Relaxed crystal structures

ScNi3BeGa (R3m), relaxed in r2SCAN:
{"group": "R3m", "cell": {"a": 4.814, "c": 10.819}, "sites": [["Sc", "3a", 0, 0, 0], ["Ni", "9b", 0.1656, 0.8344, 0.4551], ["Be", "3a", 0, 0, 0.6218], ["Ga", "3a", 0, 0, 0.253]]}

Mg2Ni4GaSn (P4/mmm), relaxed in r2SCAN:
{"group": "P4/mmm", "cell": {"a": 4.21, "c": 6.052}, "sites": [["Ga", "1a", 0, 0, 0], ["Sn", "1d", 0.5, 0.5, 0.5], ["Mg", "1b", 0, 0, 0.5], ["Mg", "1c", 0.5, 0.5, 0], ["Ni", "4i", 0, 0.5, 0.2356]]}

MgCoNiGa (F-43m), relaxed in r2SCAN:
{"group": "F-43m", "cell": {"a": 5.862}, "sites": [["Mg", "4a", 0, 0, 0], ["Ga", "4b", 0.5, 0.5, 0.5], ["Ni", "4c", 0.25, 0.25, 0.25], ["Co", "4d", 0.75, 0.75, 0.75]]}

MgCoNiGa (F-43m), no spin, relaxed in r2SCAN:
{"group": "F-43m", "cell": {"a": 5.811}, "sites": [["Mg", "4a", 0, 0, 0], ["Ga", "4b", 0.5, 0.5, 0.5], ["Ni", "4c", 0.25, 0.25, 0.25], ["Co", "4d", 0.75, 0.75, 0.75]]}

MgCo2Ni2Ga3 (P4/mmm), relaxed in r2SCAN:
{"group": "P4/mmm", "cell": {"a": 2.856, "c": 12.036}, "sites": [["Mg", "1c", 0.5, 0.5, 0], ["Ni", "2g", 0, 0, 0.1491], ["Ga", "2h", 0.5, 0.5, 0.2621], ["Co", "2g", 0, 0, 0.3827], ["Ga", "1d", 0.5, 0.5, 0.5]]}

MgNiRhGa (F-43m), relaxed in r2SCAN:
{"group": "F-43m", "cell": {"a": 5.964}, "sites": [["Mg", "4a", 0, 0, 0], ["Ga", "4b", 0.5, 0.5, 0.5], ["Ni", "4c", 0.25, 0.25, 0.25], ["Rh", "4d", 0.75, 0.75, 0.75]]}

CoNiGa2 (P4/mmm), relaxed in r2SCAN:
{"group": "P4/mmm", "cell": {"a": 2.877, "c": 11.435}, "sites": [["Ga", "1c", 0.5, 0.5, 0], ["Ni", "2g", 0, 0, 0.125], ["Ga", "2h", 0.5, 0.5, 0.2514], ["Co", "2g", 0, 0, 0.3744], ["Ga", "1d", 0.5, 0.5, 0.5]]}

MgCoNiGa (P4/nmm), relaxed in r2SCAN:
{"group": "P4/nmm", "origin": 1, "cell": {"a": 4.131, "c": 5.753}, "sites": [["Co", "2a", 0, 0, 0], ["Ni", "2b", 0, 0, 0.5], ["Mg", "2c", 0, 0.5, 0.2505], ["Ga", "2c", 0, 0.5, 0.7586]]}

MgCo2Ni2Ga3 (P4/nmm), relaxed in r2SCAN:
{"group": "P4/nmm", "origin": 1, "cell": {"a": 5.821, "c": 5.74}, "sites": [["Co", "4d", 0.25, 0.25, 0], ["Ni", "4e", 0.25, 0.25, 0.5], ["Mg", "2c", 0, 0.5, 0.251], ["Ga", "2c", 0, 0.5, 0.7555], ["Ga", "4f", 0, 0, 0.2466]]}

Mg2Ni4GaBi (P4/mmm), relaxed in r2SCAN:
{"group": "P4/mmm", "cell": {"a": 4.214, "c": 6.321}, "sites": [["Ga", "1a", 0, 0, 0], ["Bi", "1d", 0.5, 0.5, 0.5], ["Mg", "1b", 0, 0, 0.5], ["Mg", "1c", 0.5, 0.5, 0], ["Ni", "4i", 0, 0.5, 0.221]]}
